Relaxed point defects in Hf3GeO8 (I-42m)

Each is one defect in a periodic cell, named by the atoms that it adds and removes. Nearby atoms may have rearranged, and its site needn't be the most stable one. Unless it was free, the lattice is the bulk crystal's, which may come from another functional.

One interstitial P atom (Ge5Hf15O40P, charge -2, atomic moments summing to 0.7 μB), loosely relaxed in r2SCAN:
61
Lattice="7.4758 2.4919 -5.2211 -2.4919 7.4758 -5.2211 7.4758 2.4919 5.2211" pbc="T T T"
Hf 4.945 9.953 -10.4
O 4.02 8.991 -8.739
Hf 4.983 7.328 -8.01
Hf 7.342 9.896 -7.759
O 1.446 8.35 -6.874
O 6.195 8.446 -6.911
O 6.044 6.024 -6.247
O 3.694 8.904 -6.096
O 7.97 9.368 -5.86
Ge 9.536 10.331 -5.573
Ge 4.93 9.917 -5.297
Ge 4.996 4.989 -5.233
Hf 2.45 7.456 -5.179
Hf 7.443 7.518 -5.2
P 10.261 8.367 -4.991
O 3.837 6.074 -4.419
O 6.072 3.901 -4.318
O -1.003 6.091 -4.252
O 8.847 5.97 -4.228
O 5.899 8.846 -4.241
O 8.861 11.246 -4.194
O 6.408 6.416 -3.654
O 3.532 3.525 -3.524
O 8.418 3.462 -3.531
O 11.53 6.546 -3.493
O 3.425 8.393 -3.5
O 1.536 6.51 -3.278
O 8.156 8.324 -3.302
Hf 5.038 7.522 -2.668
Hf 4.963 2.386 -2.575
Hf 7.457 4.99 -2.625
Hf 9.884 7.442 -2.578
Hf 7.389 9.979 -2.564
Hf 2.608 4.974 -2.536
O 4.292 5.856 -1.926
O 10.909 8.994 -1.842
O 6.024 3.906 -1.709
O 9.034 5.864 -1.667
O 11.028 3.973 -1.626
O 1.001 4.094 -1.605
O 5.957 8.961 -1.575
O 3.66 3.384 -0.965
O 6.578 6.332 -1.009
O 3.487 8.796 -0.97
O 1.413 1.421 -0.909
O 8.484 3.611 -0.916
O 11.381 6.386 -0.919
O 8.631 8.476 -0.79
Hf 5.104 4.905 -0.064
Ge 2.507 2.467 0.053
Hf 9.94 5.054 0.06
Ge 7.486 7.407 0.082
O 4.361 6.719 0.525
O 3.548 1.368 0.985
O 6.352 3.45 0.95
O 8.695 6.452 0.994
O 6.271 5.958 1.585
O 8.952 4.002 1.675
Hf 5.072 2.542 2.595
Hf 7.566 5.026 2.717
O 6.549 3.53 3.548

One interstitial P atom (Ge5Hf15O40P, atomic moments summing to 0.7 μB), loosely relaxed in r2SCAN:
61
Lattice="7.4758 2.4919 -5.2211 -2.4919 7.4758 -5.2211 7.4758 2.4919 5.2211" pbc="T T T"
O 3.989 8.968 -8.734
Hf 7.554 9.951 -7.872
Hf 4.999 7.46 -7.85
O 3.487 6.529 -6.874
O 1.399 8.524 -6.868
O 6.453 8.528 -6.916
O 8.782 9.009 -6.179
O 6.001 6.14 -6.137
O 3.925 8.818 -6.095
Hf 7.337 7.589 -5.278
Ge 5.01 4.959 -5.228
Hf 2.624 7.364 -5.16
Hf 12.409 12.335 -5.204
Ge 9.865 9.927 -5.058
P 8.777 5.483 -4.469
O 9.213 7.009 -4.527
O -1.098 5.977 -4.298
O 1.257 8.676 -4.283
O 11.16 8.927 -4.267
O 6.135 9.021 -4.302
O 6.03 3.903 -4.211
O 4.009 6.078 -4.236
O 3.439 3.566 -3.592
O 1.538 6.37 -3.563
O 8.737 8.985 -3.55
O 8.435 3.346 -3.512
O 6.575 6.65 -3.454
O 3.55 8.432 -3.51
Hf 4.928 2.529 -2.705
Hf 9.989 7.572 -2.619
Hf 7.281 9.899 -2.597
Hf 2.444 4.912 -2.541
Hf 7.404 4.933 -2.472
Hf 4.904 7.334 -2.534
O 8.962 6.035 -1.758
O 0.907 3.965 -1.696
O 10.881 4.067 -1.744
O 5.961 3.874 -1.587
O 3.943 5.868 -1.589
O 5.899 8.802 -1.63
O 1.417 1.093 -1.039
O 3.654 3.497 -1.042
O 8.533 8.535 -0.97
O 8.491 3.678 -0.914
O 6.385 6.264 -0.902
O 11.324 6.474 -0.935
O 3.511 8.472 -0.893
Ge 2.877 2.023 -0.381
Ge 7.445 2.523 -0.033
Hf 9.962 5.04 -0.034
Ge 7.463 7.429 -0.045
Hf 4.94 4.915 0.055
O 11.494 3.876 0.831
O 8.513 6.342 0.896
O 6.405 3.532 1.012
O 4.011 3.951 1.699
O 9.02 4.035 1.673
O 5.966 5.911 1.704
Hf 5.006 2.445 2.631
Hf 7.454 4.923 2.588
O 6.429 3.495 3.646

One interstitial P atom (Ge5Hf15O40P, charge +2, atomic moments summing to 0.7 μB), loosely relaxed in r2SCAN:
61
Lattice="7.4758 2.4919 -5.2211 -2.4919 7.4758 -5.2211 7.4758 2.4919 5.2211" pbc="T T T"
Hf 4.894 7.475 -7.894
Hf 7.47 9.952 -7.778
O 6.378 8.414 -6.961
O 3.489 6.491 -6.824
O 1.526 8.422 -6.849
O 3.892 8.929 -6.253
O 5.975 6.002 -6.175
O 8.577 8.724 -6.157
Hf 7.27 7.29 -5.302
Ge 5.025 9.912 -5.267
Hf 2.49 7.452 -5.201
Ge 9.978 10.822 -5.243
Ge 4.936 4.948 -5.138
P 9.745 8.711 -4.994
O 6.081 3.868 -4.297
O 8.803 5.985 -4.276
O -1.106 6.094 -4.319
O 6.116 8.848 -4.322
O 3.933 6.1 -4.219
O 11.111 8.603 -4.1
O 11.229 11.33 -3.76
O 8.718 8.566 -3.701
O 3.545 8.454 -3.637
O 8.439 3.418 -3.511
O 3.479 3.633 -3.516
O 1.493 6.486 -3.524
O 6.481 6.477 -3.545
Hf 2.433 4.996 -2.563
Hf 7.48 4.967 -2.641
Hf 4.986 7.453 -2.588
Hf 7.483 10.048 -2.623
Hf 4.907 2.529 -2.537
Hf 10.097 7.374 -2.435
O 0.976 3.902 -1.651
O 5.97 4.021 -1.69
O 8.988 5.886 -1.662
O 6.105 8.948 -1.716
O 3.888 6.033 -1.555
O 11.231 3.866 -1.468
O 3.82 8.75 -1.101
O 6.367 6.38 -0.957
O 8.612 8.466 -0.978
O 1.53 1.36 -0.922
O 3.632 3.49 -0.907
O 8.634 3.531 -0.929
O 11.3 6.425 -0.887
Hf 0.146 0.095 -0.07
Hf 5.055 4.904 0.004
Ge 7.423 7.503 -0.048
Ge 2.527 2.484 0.084
Hf 9.828 5.073 0.085
O 6.408 3.521 0.89
O 8.487 6.424 0.94
O 3.543 1.352 1.038
O 11.204 3.87 1.104
O 5.95 5.986 1.625
O 3.98 3.837 1.696
O 8.898 4.003 1.679
Hf 5.119 2.46 2.543
Hf 7.422 5.029 2.566
O 6.511 3.557 3.527

One interstitial P atom (Ge5Hf15O40P, charge +4, atomic moments summing to 0.8 μB), loosely relaxed in r2SCAN:
61
Lattice="7.4758 2.4919 -5.2211 -2.4919 7.4758 -5.2211 7.4758 2.4919 5.2211" pbc="T T T"
O 3.914 8.919 -8.807
Hf 4.971 7.499 -7.857
Hf 7.476 9.96 -7.632
O 1.4 8.572 -6.966
O 3.47 6.573 -6.855
O 6.481 8.392 -6.842
O 8.889 8.832 -6.272
O 6.106 5.967 -6.174
O 3.901 8.985 -6.182
Hf 7.458 7.426 -5.266
Hf 2.447 7.555 -5.306
Hf 12.252 12.246 -5.267
Ge 9.896 9.895 -5.206
Ge 4.996 4.995 -5.141
O 8.865 5.891 -4.271
O -1.139 6.142 -4.26
O 3.811 6.068 -4.292
O 6.096 8.908 -4.258
O 11.033 8.873 -4.286
O 8.698 10.87 -4.333
O 5.995 3.865 -4.154
O 3.404 8.532 -3.658
O 6.38 6.508 -3.647
O 1.412 6.65 -3.646
O 8.523 8.268 -3.642
O 11.556 6.565 -3.482
O 8.559 3.691 -3.394
O 3.412 3.387 -3.272
Hf 2.44 5.229 -2.757
Hf 4.894 7.53 -2.658
Hf 7.517 9.724 -2.718
Hf 5.257 2.689 -2.49
Hf 7.439 5.292 -2.474
Hf 10.083 7.497 -2.543
Ge 2.629 2.577 -1.657
O 1.14 3.884 -1.692
O 4.025 5.947 -1.722
O 5.887 9.008 -1.707
O 10.958 4.039 -1.639
O 9.048 6.02 -1.625
O 6.278 4.055 -1.501
O 6.43 6.505 -0.97
O 3.488 8.447 -0.997
O 8.472 8.671 -1.013
O 4.016 3.489 -0.865
O 8.73 3.515 -0.754
O 11.342 6.427 -0.809
O 1.13 1.297 -0.536
Ge 7.481 2.536 0.049
Hf 4.995 5.029 -0.004
Ge 7.473 7.579 0.039
Hf 9.987 5.001 0.055
P 1.886 1.971 0.64
O 8.646 6.539 0.916
O 3.312 1.491 0.955
O 6.519 3.664 1.053
O 6.005 6.081 1.615
O 9.08 4.122 2.122
Hf 4.932 2.5 2.612
Hf 7.244 4.942 2.648
O 6.368 3.435 3.641

One interstitial Mg atom (Ge5Hf15MgO40, charge +2), loosely relaxed in r2SCAN:
61
Lattice="7.4758 2.4919 -5.2211 -2.4919 7.4758 -5.2211 7.4758 2.4919 5.2211" pbc="T T T"
O 3.915 8.934 -8.673
Hf 7.468 9.981 -7.856
Hf 5.154 7.509 -7.739
O 1.53 8.444 -7.026
O 6.54 8.502 -6.783
O 8.852 8.785 -6.274
O 6.034 6.123 -6.13
O 3.933 8.858 -6.109
Ge 9.968 9.958 -5.63
Hf 7.439 2.496 -5.161
Ge 4.971 4.974 -5.247
Hf 2.491 7.471 -5.213
Hf 7.509 7.458 -5.16
Ge 4.999 9.945 -5.175
O 11.009 8.97 -4.487
O 8.931 10.964 -4.493
O 3.894 6.067 -4.335
O 5.998 3.891 -4.231
O -1.12 6.044 -4.182
O 8.946 6.064 -4.228
O 6.096 8.893 -4.186
O 3.453 3.457 -3.574
O 1.493 6.499 -3.571
O 3.487 8.444 -3.575
O 8.421 3.479 -3.538
O 6.528 6.481 -3.533
O 8.543 8.504 -3.454
Mg 9.963 9.964 -3.177
Hf 2.406 4.955 -2.654
Hf 7.473 4.977 -2.565
Hf 4.981 7.452 -2.637
Hf 4.968 2.686 -2.55
Hf 9.971 7.269 -2.546
Hf 7.297 9.919 -2.517
O 10.919 8.988 -1.804
O 11.006 3.972 -1.729
O 3.926 5.996 -1.72
O 0.998 3.916 -1.6
O 5.99 4.056 -1.58
O 8.946 5.902 -1.574
O 5.912 8.929 -1.563
O 3.591 8.652 -1.06
O 3.601 3.556 -0.959
O 11.335 6.405 -0.956
O 1.434 1.342 -0.909
O 8.579 3.528 -0.906
O 6.356 6.425 -0.904
O 8.515 8.569 -0.885
Ge 2.497 2.491 -0.023
Hf 9.991 4.909 0.019
Hf 4.957 5.045 0.024
Ge 7.446 7.481 0.047
O 3.583 1.4 0.88
O 6.415 3.558 0.99
O 8.527 6.397 0.993
O 4.016 4.013 1.65
O 9 3.987 1.691
O 5.949 5.967 1.693
Hf 5.061 2.508 2.563
Hf 7.473 4.976 2.599
O 6.467 3.55 3.623

One interstitial Mg atom (Ge5Hf15MgO40), loosely relaxed in r2SCAN:
61
Lattice="7.4758 2.4919 -5.2211 -2.4919 7.4758 -5.2211 7.4758 2.4919 5.2211" pbc="T T T"
O 3.826 8.716 -8.867
Hf 7.513 9.97 -7.791
Hf 5.034 7.48 -7.734
O 1.543 8.454 -6.972
O 6.517 8.537 -6.858
O 3.49 6.458 -6.847
O 6.238 6.204 -6.21
O 3.936 8.915 -6.213
O 8.966 8.878 -6.145
Hf 2.453 7.505 -5.254
Hf 7.546 7.483 -5.289
Ge 4.99 4.997 -5.197
Ge 10.023 9.963 -5.145
O 8.907 6.024 -4.384
O 6.102 8.897 -4.351
O 8.771 10.979 -4.358
O 11.003 8.73 -4.292
O -1.259 6.011 -4.162
O 6.294 3.646 -4.129
O 3.666 6.275 -4.097
O 8.637 3.42 -3.678
O 3.588 3.483 -3.675
O 3.436 8.637 -3.653
O 1.273 6.286 -3.584
O 6.465 6.459 -3.437
O 8.447 8.401 -3.428
Hf 7.504 4.746 -2.75
Hf 5.052 2.515 -2.653
Hf 10.18 7.42 -2.698
Hf 4.746 7.485 -2.71
Hf 7.468 10.122 -2.704
Hf 2.614 4.937 -2.633
Mg 7.441 7.438 -2.066
O 8.851 6.03 -1.82
O 6.016 8.902 -1.805
O 1.085 3.998 -1.709
O 10.995 3.951 -1.694
O 6.008 4.011 -1.644
O 4.091 5.933 -1.641
O 11.209 6.303 -1.21
O 3.613 3.532 -1.058
O 1.444 1.358 -1.036
O 8.545 3.6 -1.038
O 3.601 8.472 -1.001
O 8.462 8.578 -0.813
O 6.492 6.493 -0.665
Ge 2.526 2.472 -0.1
Hf 9.968 5.004 -0.114
Ge 7.501 2.515 -0.017
Hf 5.106 5.036 -0.016
Hf 4.994 9.883 -0.016
Ge 7.575 7.582 0.424
O 3.57 1.372 0.856
O 6.498 3.648 0.93
O 8.651 6.317 0.985
O 4.066 3.919 1.484
O 8.957 4.036 1.591
O 5.948 5.948 1.752
Hf 4.958 2.564 2.63
Hf 7.482 4.998 2.654
O 6.476 3.475 3.607

One interstitial Mg atom (Ge5Hf15MgO40, charge +1, atomic moments summing to 0.9 μB), loosely relaxed in r2SCAN:
61
Lattice="7.4758 2.4919 -5.2211 -2.4919 7.4758 -5.2211 7.4758 2.4919 5.2211" pbc="T T T"
O 3.912 8.878 -8.843
Hf 5.003 7.506 -7.776
Hf 7.509 9.952 -7.801
O 1.534 8.457 -6.95
O 3.475 6.486 -6.869
O 6.517 8.485 -6.865
O 3.925 8.904 -6.208
O 6.131 6.122 -6.12
O 8.929 8.859 -6.142
Hf 2.453 7.483 -5.255
Hf 7.503 7.455 -5.259
Ge 4.978 4.978 -5.185
Ge 9.996 9.945 -5.198
O 8.87 5.998 -4.369
O 6.24 3.82 -4.252
O 11.037 8.814 -4.276
O 6.079 8.887 -4.344
O 8.817 10.99 -4.341
O -1.216 6.025 -4.17
O 3.806 6.188 -4.204
O 8.577 3.392 -3.663
O 3.591 3.488 -3.668
O 1.36 6.325 -3.573
O 3.396 8.547 -3.637
O 6.487 6.484 -3.422
O 8.449 8.403 -3.435
Hf 7.522 4.771 -2.744
Hf 4.767 7.482 -2.704
Hf 10.181 7.452 -2.689
Hf 7.469 10.121 -2.704
Hf 5.028 2.506 -2.634
Hf 2.575 4.904 -2.604
Mg 7.462 7.443 -2.051
O 8.907 6.032 -1.803
O 6.025 8.893 -1.791
O 1.016 3.987 -1.694
O 6.001 4.012 -1.674
O 10.98 3.98 -1.699
O 4.062 5.942 -1.652
O 11.302 6.372 -1.128
O 1.441 1.358 -1.048
O 3.577 3.546 -1.043
O 8.555 3.59 -1.043
O 3.599 8.48 -0.994
O 8.484 8.556 -0.803
O 6.519 6.459 -0.671
Ge 2.506 2.467 -0.087
Hf 9.986 5.001 -0.1
Ge 7.501 2.508 -0.037
Hf 5.101 5.038 -0.023
Hf 4.991 9.899 -0.04
Ge 7.581 7.558 0.421
O 3.548 1.37 0.869
O 6.464 3.609 0.914
O 8.675 6.327 1.012
O 4.05 3.942 1.5
O 8.959 4.024 1.564
O 5.963 5.952 1.764
Hf 4.966 2.542 2.591
Hf 7.483 4.965 2.636
O 6.49 3.442 3.561

One interstitial C atom (CGe5Hf15O40, charge +2), loosely relaxed in r2SCAN:
61
Lattice="7.4758 2.4919 -5.2211 -2.4919 7.4758 -5.2211 7.4758 2.4919 5.2211" pbc="T T T"
Hf 4.993 7.588 -7.786
Hf 7.467 10.035 -7.841
O 6.602 8.45 -6.91
O 1.559 8.464 -6.846
O 5.989 6.036 -6.214
O 4.013 8.879 -6.227
O 9.024 8.384 -5.899
Hf 7.366 7.291 -5.265
Ge 4.94 4.954 -5.199
Hf 2.526 7.448 -5.236
Ge 5.045 9.949 -5.21
Ge 9.937 10.703 -5.165
C 9.61 8.886 -4.788
O 10.751 8.304 -4.393
O 6.042 3.854 -4.319
O 8.865 6.01 -4.253
O -1.115 6.102 -4.279
O 3.968 6.159 -4.327
O 6.153 8.873 -4.297
O 8.691 8.657 -3.69
O 11.228 11.288 -3.726
O 6.507 6.461 -3.565
O 3.557 8.485 -3.642
O 8.405 3.438 -3.525
O 3.451 3.679 -3.544
O 1.524 6.504 -3.455
Hf 4.878 2.562 -2.588
Hf 7.469 4.976 -2.595
Hf 4.997 7.445 -2.627
Hf 7.462 10.087 -2.584
Hf 2.412 4.991 -2.491
Hf 10.098 7.373 -2.534
O 0.93 3.831 -1.675
O 5.976 3.979 -1.686
O 8.989 5.911 -1.668
O 4.006 5.966 -1.678
O 6.087 8.928 -1.682
O 10.961 9.005 -1.742
O 11.219 3.768 -1.447
O 6.387 6.373 -0.977
O 3.763 8.665 -1.041
O 1.565 1.288 -0.882
O 3.588 3.5 -0.94
O 8.623 3.561 -0.928
O 11.304 6.406 -0.921
O 8.609 8.512 -0.948
Hf 0.102 0.072 -0.067
Hf 4.981 4.925 -0.059
Ge 7.398 7.537 -0.07
Ge 2.526 2.471 0.066
Hf 9.8 5.117 0.1
O 6.412 3.573 0.89
O 8.401 6.419 0.938
O 3.548 1.361 1.046
O 11.179 3.908 1.11
O 5.754 6.032 1.594
O 4.045 3.831 1.712
O 8.867 4.037 1.711
Hf 7.297 5.059 2.488
Hf 5.097 2.423 2.592
O 6.522 3.529 3.527

One interstitial C atom (CGe5Hf15O40, charge +4), loosely relaxed in r2SCAN:
61
Lattice="7.4758 2.4919 -5.2211 -2.4919 7.4758 -5.2211 7.4758 2.4919 5.2211" pbc="T T T"
O 4.057 8.996 -8.873
Hf 7.659 9.625 -8.052
Hf 4.968 7.436 -7.885
O 1.458 8.353 -6.873
O 6.445 8.491 -6.944
O 6.062 6.056 -6.301
O 8.865 8.95 -6.331
O 3.897 8.863 -6.25
Ge 5.008 4.976 -5.33
Hf 2.512 7.386 -5.314
Hf 7.446 7.517 -5.31
Ge 9.907 9.928 -5.235
O 6.226 4.03 -4.351
O 4.005 6.097 -4.372
O -0.96 6.155 -4.363
O 8.816 6.071 -4.274
O 11.007 8.853 -4.337
O 6.062 9.008 -4.334
O 8.939 11.081 -4.269
O 1.657 6.29 -3.731
O 6.405 6.682 -3.686
O 3.408 8.506 -3.693
O 8.488 8.545 -3.73
O 11.436 6.482 -3.573
O 3.659 3.531 -3.494
O 8.653 3.692 -2.959
Hf 7.094 5.14 -2.766
Hf 4.828 7.509 -2.735
Hf 9.906 7.51 -2.741
Hf 5.015 2.323 -2.559
Hf 7.402 9.881 -2.617
Hf 2.568 4.893 -2.534
C 9.224 4.273 -1.863
O 9.014 5.638 -1.768
O 5.953 3.91 -1.676
O 0.977 4.012 -1.673
O 10.58 3.989 -1.717
O 4.035 5.966 -1.686
O 5.878 8.903 -1.706
O 10.952 8.925 -1.748
O 8.569 8.325 -1.112
O 3.368 8.575 -1.063
O 6.46 6.303 -1.046
O 3.524 3.516 -0.908
O 11.388 6.292 -0.911
O 1.304 1.332 -0.758
O 8.617 3.755 -0.674
Hf 4.861 9.892 -0.174
Ge 2.434 2.449 0.047
Ge 7.39 2.483 -0.03
Hf 4.973 4.947 -0.032
Ge 7.471 7.388 -0.041
Hf 10.081 5.059 0.313
O 6.362 3.573 0.924
O 8.568 6.337 0.931
O 3.495 1.295 0.963
O 6.007 6.046 1.523
O 9.067 4.073 1.877
Hf 4.944 2.513 2.54
Hf 7.429 5.024 2.597
O 6.427 3.471 3.483

One interstitial C atom (CGe5Hf15O40), loosely relaxed in r2SCAN:
61
Lattice="7.4758 2.4919 -5.2211 -2.4919 7.4758 -5.2211 7.4758 2.4919 5.2211" pbc="T T T"
O 4.004 8.976 -8.73
Hf 4.997 7.469 -7.831
Hf 7.5 9.948 -7.794
O 6.441 8.478 -6.852
O 3.495 6.536 -6.833
O 1.37 8.483 -6.779
O 6.023 6.072 -6.152
O 3.841 8.893 -6.114
O 8.76 8.991 -6.117
Ge 4.985 4.962 -5.215
Hf 7.4 7.537 -5.181
Ge 9.924 9.957 -5.168
Hf 12.444 12.399 -5.196
Hf 2.553 7.373 -5.131
O 9.421 6.96 -4.757
C 8.946 5.793 -4.586
O 6.058 3.883 -4.273
O -1.076 6.016 -4.261
O 6.054 8.953 -4.27
O 3.921 6.013 -4.216
O 11.029 8.914 -4.204
O 8.884 11.072 -4.228
O 3.467 3.45 -3.556
O 8.47 3.407 -3.557
O 1.515 6.397 -3.487
O 6.445 6.509 -3.534
O 11.508 6.475 -3.498
O 3.516 8.415 -3.5
O 8.383 8.497 -3.419
Hf 7.438 4.932 -2.681
Hf 4.966 2.467 -2.586
Hf 2.476 4.895 -2.588
Hf 9.997 7.574 -2.572
Hf 7.342 9.96 -2.615
Hf 4.941 7.381 -2.522
O 8.995 5.945 -1.897
O 0.927 3.962 -1.718
O 5.985 3.973 -1.674
O 10.948 4.018 -1.651
O 3.909 5.914 -1.574
O 5.947 8.872 -1.626
O 1.378 1.225 -1.018
O 3.733 3.43 -0.988
O 8.543 3.594 -0.949
O 6.357 6.346 -0.925
O 11.308 6.441 -0.909
O 3.547 8.521 -0.886
O 8.622 8.488 -0.866
Ge 2.744 2.114 -0.218
Ge 7.454 2.508 -0.028
Hf 4.947 4.926 0.027
Hf 9.957 4.975 -0.021
Ge 7.451 7.44 -0.016
O 8.538 6.329 0.863
O 3.671 1.233 1.013
O 6.385 3.555 0.954
O 8.952 4.013 1.642
O 5.95 5.952 1.669
Hf 4.987 2.455 2.619
Hf 7.425 4.949 2.593
O 6.445 3.465 3.591

One interstitial C atom (CGe5Hf15O40, charge -2), loosely relaxed in r2SCAN:
61
Lattice="7.4758 2.4919 -5.2211 -2.4919 7.4758 -5.2211 7.4758 2.4919 5.2211" pbc="T T T"
O 4.008 8.982 -8.736
Hf 4.947 7.428 -7.83
Hf 7.472 9.918 -7.808
O 1.535 8.381 -6.917
O 6.457 8.417 -6.886
O 6.046 6.02 -6.187
O 8.741 9.056 -6.156
O 3.889 8.841 -6.144
Ge 4.98 4.947 -5.243
Hf 2.499 7.383 -5.229
Hf 7.522 7.457 -5.168
Ge 4.99 9.928 -5.241
Ge 9.937 9.97 -5.195
Hf 12.446 12.412 -5.193
O 9.547 7.161 -4.774
O 6.036 3.846 -4.312
C 8.955 5.941 -4.278
O -1.098 6.019 -4.265
O 3.891 6.003 -4.284
O 6.029 8.878 -4.251
O 11.127 9.003 -4.276
O 8.889 11.085 -4.278
O 8.442 3.425 -3.541
O 3.45 3.459 -3.539
O 1.515 6.413 -3.506
O 6.399 6.463 -3.541
O 3.476 8.403 -3.535
O 8.328 8.472 -3.396
Hf 7.553 5.039 -2.659
Hf 9.912 7.383 -2.715
Hf 4.974 2.48 -2.588
Hf 2.449 4.915 -2.594
Hf 4.945 7.411 -2.579
Hf 7.394 9.965 -2.539
O 0.96 3.949 -1.695
O 5.997 4.002 -1.704
O 10.874 4.057 -1.727
O 10.941 8.898 -1.673
O 3.909 5.917 -1.621
O 5.9 8.896 -1.638
O 8.887 6.047 -1.503
O 1.477 1.207 -0.956
O 3.734 3.34 -0.95
O 8.583 3.533 -0.93
O 11.386 6.324 -0.918
O 6.32 6.376 -0.919
O 3.496 8.579 -0.932
O 8.49 8.587 -0.846
Ge 2.555 2.3 -0.009
Hf 4.94 4.912 -0.012
Hf 9.951 4.971 0.012
Ge 7.445 7.423 0.001
O 3.631 1.236 0.938
O 6.411 3.542 0.91
O 8.513 6.36 0.976
O 5.959 5.94 1.65
O 4.111 3.99 1.711
O 8.965 4.001 1.678
Hf 4.996 2.443 2.63
Hf 7.429 4.976 2.588
O 6.511 3.448 3.548

One interstitial C atom (CGe5Hf15O40, charge -4), loosely relaxed in r2SCAN:
61
Lattice="7.4758 2.4919 -5.2211 -2.4919 7.4758 -5.2211 7.4758 2.4919 5.2211" pbc="T T T"
O 4.074 9.125 -8.61
Hf 4.997 7.415 -7.926
Hf 7.461 9.948 -7.77
O 6.402 8.422 -6.914
O 1.503 8.386 -6.849
O 6.038 6.019 -6.314
O 3.807 8.87 -6.087
O 10.774 11.257 -6.127
O 8.157 9.535 -5.91
Ge 5.045 4.99 -5.27
Hf 7.651 7.605 -5.25
Hf 2.494 7.432 -5.197
C 9.962 7.985 -5.209
Ge 9.939 9.886 -5.196
Hf 12.396 12.367 -5.15
O 3.99 6.187 -4.486
O 6.075 3.918 -4.286
O 5.965 8.874 -4.274
O 8.838 5.854 -4.211
O -0.973 6.102 -4.248
O 9.004 11.15 -4.162
O 6.521 6.435 -3.683
O 8.426 3.436 -3.503
O 3.474 3.54 -3.504
O 3.444 8.409 -3.497
O 1.604 6.443 -3.298
O 8.197 8.394 -3.324
Hf 9.896 7.412 -2.837
Hf 5.095 7.471 -2.763
Hf 4.94 2.457 -2.563
Hf 7.462 4.965 -2.582
Hf 7.419 9.983 -2.492
Hf 2.535 4.937 -2.343
O 4.214 5.931 -1.915
O 10.859 8.959 -1.944
O 10.796 4.199 -1.798
O 8.963 6.028 -1.666
O 0.944 3.92 -1.643
O 5.941 3.989 -1.649
O 5.88 8.949 -1.619
O 6.464 6.411 -1.035
O 1.437 1.3 -0.891
O 3.637 3.347 -0.948
O 8.442 3.665 -0.899
O 11.411 6.369 -0.886
O 8.545 8.6 -0.773
Ge 2.496 2.392 0.049
Ge 7.419 2.497 -0.005
Hf 10.005 4.987 0.009
Hf 4.797 5.107 -0.016
Ge 7.476 7.417 0.024
O 4.321 7.064 0.618
O 8.565 6.331 0.929
O 3.57 1.288 0.951
O 6.391 3.516 1.023
O 6.081 5.931 1.589
O 4.059 3.986 1.684
O 9.018 3.984 1.699
Hf 7.448 4.946 2.587
Hf 5.02 2.463 2.67
O 6.525 3.485 3.6

One interstitial C atom (CGe5Hf15O40, charge -3, atomic moments summing to 0.8 μB), loosely relaxed in r2SCAN:
61
Lattice="7.4758 2.4919 -5.2211 -2.4919 7.4758 -5.2211 7.4758 2.4919 5.2211" pbc="T T T"
O 4.01 8.973 -8.727
Hf 4.938 7.408 -7.828
Hf 7.449 9.907 -7.804
O 1.525 8.405 -6.92
O 6.453 8.392 -6.883
O 6.04 5.996 -6.194
O 8.75 9.042 -6.159
O 3.885 8.847 -6.138
Ge 4.968 4.942 -5.238
Hf 2.49 7.383 -5.236
Ge 4.996 9.93 -5.241
Ge 9.939 9.961 -5.188
Hf 12.446 12.411 -5.185
Hf 7.526 7.455 -5.134
O 9.546 7.15 -4.768
O 6.014 3.827 -4.309
C 8.949 5.921 -4.253
O -1.099 6.008 -4.263
O 3.849 5.985 -4.303
O 11.156 9.002 -4.297
O 8.913 11.113 -4.297
O 6.026 8.887 -4.235
O 6.336 6.461 -3.587
O 8.445 3.399 -3.545
O 3.449 3.465 -3.53
O 1.498 6.411 -3.508
O 3.475 8.401 -3.541
O 8.37 8.571 -3.443
Hf 7.59 5.099 -2.71
Hf 9.87 7.348 -2.702
Hf 4.997 2.514 -2.581
Hf 2.438 4.917 -2.598
Hf 4.937 7.419 -2.575
Hf 7.382 9.983 -2.531
O 0.959 3.942 -1.673
O 6.024 4.017 -1.688
O 10.878 4.047 -1.736
O 10.922 8.916 -1.673
O 3.907 5.915 -1.637
O 5.894 8.901 -1.638
O 8.902 6.015 -1.436
O 1.452 1.203 -0.956
O 3.767 3.366 -0.959
O 8.633 3.487 -0.916
O 11.39 6.314 -0.924
O 6.305 6.413 -0.923
O 3.501 8.562 -0.937
O 8.471 8.584 -0.861
Ge 2.567 2.302 -0.031
Hf 4.963 4.919 -0.025
Hf 9.959 4.963 0.022
Ge 7.451 7.415 0.009
O 3.641 1.239 0.93
O 6.426 3.546 0.916
O 8.515 6.37 1.001
O 5.974 5.939 1.65
O 4.114 3.99 1.701
O 8.966 4.013 1.684
Hf 4.983 2.442 2.62
Hf 7.426 4.969 2.607
O 6.503 3.435 3.548
